Relaxed structures: ZrSe3 on PbI2

In the stack, the two sheets are strained by up to about 3% to share a cell.

The stack (I20Pb10Se54Zr18), relaxed in r2SCAN+rVV10:
102
Lattice="12.3104 0 0 -5.3017 14.837 0 0 0 27.6468" pbc="T T F"
I 7.011 1.003 7.016
I 11.405 2.484 7.014
I 3.491 3.964 7.012
I 7.883 5.448 7.013
I -0.033 6.937 7.014
I 4.358 8.42 7.016
I 8.75 9.906 7.017
I 0.834 11.389 7.018
I 5.229 12.876 7.018
I -2.687 14.361 7.017
Pb 12.308 0.004 8.89
Pb 4.395 1.483 8.893
Pb 8.786 2.963 8.887
Pb 0.876 4.445 8.88
Pb 5.264 5.927 8.879
Pb -2.649 7.415 8.869
Pb 1.749 8.904 8.879
Pb 6.136 10.394 8.881
Pb -1.778 11.879 8.885
Pb 2.612 13.358 8.894
I -1.724 4.928 10.736
I 2.655 6.406 10.743
I 7.042 7.899 10.724
I -0.884 9.388 10.726
I 9.694 0.477 10.775
I 1.792 1.962 10.768
I 6.192 3.449 10.767
I 3.508 10.88 10.754
I -4.414 12.36 10.755
I -0.013 13.832 10.779
Se 3.776 1.039 14.373
Se 8.135 1.498 14.402
Se 0.428 2.684 14.404
Se 4.807 3.153 14.428
Se 9.425 4.329 14.411
Se 1.486 4.784 14.394
Se 6.109 5.997 14.364
Se -1.841 6.436 14.403
Se 2.774 7.636 14.418
Se 3.846 9.729 14.433
Se -3.856 10.921 14.392
Se 0.498 11.371 14.379
Se 5.123 12.575 14.371
Se -2.82 13.033 14.406
Se 1.803 14.221 14.388
Se 6.169 14.681 14.399
Se 7.16 8.099 14.471
Se -0.542 9.263 14.458
Zr 5.952 1.256 16.045
Zr 2.621 2.901 16.047
Zr 7.302 12.796 16.041
Zr 3.979 14.447 16.041
Zr -0.698 4.558 16.052
Zr 8.284 6.196 16.056
Zr 4.962 7.842 16.064
Zr 1.647 9.511 16.062
Zr -1.68 11.156 16.056
Se 1.459 0.431 17.001
Se 10.447 2.08 17.001
Se 7.118 3.728 17.004
Se 3.794 5.374 17.004
Se 0.471 7.026 17.007
Se -2.852 8.675 17.008
Se 6.132 10.326 17.004
Se 2.809 11.975 17.002
Se -0.516 13.623 17.001
Se 7.617 0.43 18.042
Se 4.287 2.076 18.045
Se 0.963 3.726 18.049
Se -3.352 11.972 18.047
Se 5.637 13.616 18.041
Se 9.949 5.376 18.053
Se 6.624 7.017 18.058
Se 3.299 8.672 18.058
Se -0.023 10.324 18.056
Zr -0.207 1.249 19
Zr 8.784 2.9 19.001
Zr 5.456 4.549 19.004
Zr 2.131 6.197 19.003
Zr -1.194 7.847 19.005
Zr 7.793 9.497 19.001
Zr 4.469 11.143 19.002
Zr 1.144 12.792 19.001
Zr -2.183 14.441 19.001
Se 9.916 1.013 20.639
Se 6.595 2.664 20.639
Se 3.27 4.315 20.642
Se -0.057 5.959 20.64
Se 8.927 7.613 20.641
Se 5.607 9.261 20.64
Se 2.283 10.907 20.64
Se -1.046 12.558 20.641
Se -4.369 14.204 20.641
Se 1.974 1.475 20.656
Se 10.964 3.118 20.657
Se 7.639 4.77 20.657
Se 4.313 6.422 20.656
Se 0.989 8.066 20.66
Se -2.338 9.719 20.657
Se 6.651 11.368 20.656
Se 3.324 13.014 20.656
Se 0.001 14.663 20.654
